Relaxed structures: CrRh4Ga3

One point defect at a time was put into CrRh4Ga3: Ga vacancy (14-fold site); Ga-on-Rh antisite (8-fold site). The perfect cell has 32 atoms. Its lattice was held, and the atoms relaxed.

A neutral Ga vacancy (14-fold site) in CrRh4Ga3 (R-3m), 32-atom cell, spin-polarized, relaxed in r2SCAN:
{"group": "R3m", "cell": {"a": 8.524, "c": 20.755}, "sites": [["Cr", "3a", 0, 0, 0.5009], ["Cr", "9b", 0.1688, 0.3376, 0.8345], ["Ga", "3a", 0, 0, 0.0009], ["Ga", "3a", 0, 0, 0.7531], ["Ga", "9b", 0.0007, 0.5003, 0.2462], ["Ga", "9b", 0.0014, 0.5007, 0.7539], ["Ga", "9b", 0.01, 0.505, 0.998], ["Rh", "3a", 0, 0, 0.1239], ["Rh", "3a", 0, 0, 0.3755], ["Rh", "3a", 0, 0, 0.6267], ["Rh", "3a", 0, 0, 0.8759], ["Rh", "9b", 0.0019, 0.501, 0.8769], ["Rh", "9b", 0.0028, 0.5014, 0.374], ["Rh", "9b", 0.0044, 0.5022, 0.6265], ["Rh", "9b", 0.1671, 0.3343, 0.4557]]}

A neutral Ga vacancy (14-fold site) in CrRh4Ga3 (R-3m), 32-atom cell, spin-polarized, relaxed in PBEsol:
{"group": "R3m", "cell": {"a": 8.481, "c": 20.647}, "sites": [["Cr", "3a", 0, 0, 0.501], ["Cr", "9b", 0.1684, 0.3368, 0.8345], ["Ga", "3a", 0, 0, 0.0015], ["Ga", "3a", 0, 0, 0.7527], ["Ga", "9b", 0.0013, 0.5006, 0.2461], ["Ga", "9b", 0.0021, 0.5011, 0.7537], ["Ga", "9b", 0.0097, 0.5048, 0.998], ["Rh", "3a", 0, 0, 0.1274], ["Rh", "3a", 0, 0, 0.3758], ["Rh", "3a", 0, 0, 0.6261], ["Rh", "3a", 0, 0, 0.8751], ["Rh", "9b", 0.002, 0.501, 0.3743], ["Rh", "9b", 0.0037, 0.5019, 0.6257], ["Rh", "9b", 0.0048, 0.5024, 0.8764], ["Rh", "9b", 0.1671, 0.3343, 0.4561]]}

A neutral Ga vacancy (14-fold site) in CrRh4Ga3 (R-3m), 32-atom cell, spin-polarized, relaxed in r2SCAN+rVV10:
{"group": "R3m", "cell": {"a": 8.496, "c": 20.689}, "sites": [["Cr", "3a", 0, 0, 0.5008], ["Cr", "9b", 0.1687, 0.3373, 0.8345], ["Ga", "3a", 0, 0, 0.001], ["Ga", "3a", 0, 0, 0.7529], ["Ga", "9b", 0.0008, 0.5004, 0.2463], ["Ga", "9b", 0.0015, 0.5007, 0.7538], ["Ga", "9b", 0.0096, 0.5048, 0.998], ["Rh", "3a", 0, 0, 0.1247], ["Rh", "3a", 0, 0, 0.3753], ["Rh", "3a", 0, 0, 0.6266], ["Rh", "3a", 0, 0, 0.8758], ["Rh", "9b", 0.0026, 0.5013, 0.374], ["Rh", "9b", 0.0029, 0.5015, 0.8769], ["Rh", "9b", 0.0039, 0.502, 0.6263], ["Rh", "9b", 0.1672, 0.3343, 0.4558]]}

A neutral Ga-on-Rh antisite (8-fold site) in CrRh4Ga3 (R-3m), 32-atom cell, spin-polarized, relaxed in r2SCAN:
{"group": "R3m", "cell": {"a": 8.524, "c": 20.755}, "sites": [["Cr", "3a", 0, 0, 0.0009], ["Cr", "9b", 0.1722, 0.3444, 0.3334], ["Ga", "3a", 0, 0, 0.2522], ["Ga", "3a", 0, 0, 0.4926], ["Ga", "3a", 0, 0, 0.6175], ["Ga", "3a", 0, 0, 0.7474], ["Ga", "9b", 0.1678, 0.3357, 0.0793], ["Ga", "9b", 0.1684, 0.3369, 0.8342], ["Ga", "9b", 0.1722, 0.3444, 0.5879], ["Rh", "3a", 0, 0, 0.1282], ["Rh", "3a", 0, 0, 0.3734], ["Rh", "3a", 0, 0, 0.873], ["Rh", "9b", 0.1674, 0.3348, 0.4607], ["Rh", "9b", 0.1676, 0.3353, 0.7134], ["Rh", "9b", 0.1679, 0.3359, 0.9554], ["Rh", "9b", 0.1716, 0.3432, 0.2073]]}

A neutral Ga-on-Rh antisite (8-fold site) in CrRh4Ga3 (R-3m), 32-atom cell, spin-polarized, relaxed in PBEsol:
{"group": "R3m", "cell": {"a": 8.481, "c": 20.647}, "sites": [["Cr", "3a", 0, 0, 0.5008], ["Cr", "9b", 0.1729, 0.3458, 0.8333], ["Ga", "3a", 0, 0, 0.1182], ["Ga", "3a", 0, 0, 0.2466], ["Ga", "3a", 0, 0, 0.7516], ["Ga", "3a", 0, 0, 0.9927], ["Ga", "9b", 0.1681, 0.3362, 0.5795], ["Ga", "9b", 0.1683, 0.3366, 0.3343], ["Ga", "9b", 0.1713, 0.3427, 0.0882], ["Rh", "3a", 0, 0, 0.3736], ["Rh", "3a", 0, 0, 0.627], ["Rh", "3a", 0, 0, 0.8722], ["Rh", "9b", 0.1674, 0.3348, 0.9602], ["Rh", "9b", 0.1678, 0.3356, 0.4563], ["Rh", "9b", 0.1685, 0.3369, 0.213], ["Rh", "9b", 0.1704, 0.3407, 0.7076]]}

A neutral Ga-on-Rh antisite (8-fold site) in CrRh4Ga3 (R-3m), 32-atom cell, spin-polarized, relaxed in r2SCAN+rVV10:
{"group": "R3m", "cell": {"a": 8.496, "c": 20.689}, "sites": [["Cr", "3a", 0, 0, 0.5009], ["Cr", "9b", 0.1721, 0.3441, 0.8334], ["Ga", "3a", 0, 0, 0.118], ["Ga", "3a", 0, 0, 0.2474], ["Ga", "3a", 0, 0, 0.7521], ["Ga", "3a", 0, 0, 0.9929], ["Ga", "9b", 0.1678, 0.3356, 0.5794], ["Ga", "9b", 0.1684, 0.3367, 0.3342], ["Ga", "9b", 0.1719, 0.3437, 0.0877], ["Rh", "3a", 0, 0, 0.3731], ["Rh", "3a", 0, 0, 0.6279], ["Rh", "3a", 0, 0, 0.8734], ["Rh", "9b", 0.1674, 0.3347, 0.9606], ["Rh", "9b", 0.1676, 0.3352, 0.2132], ["Rh", "9b", 0.1679, 0.3358, 0.4556], ["Rh", "9b", 0.1713, 0.3425, 0.7074]]}
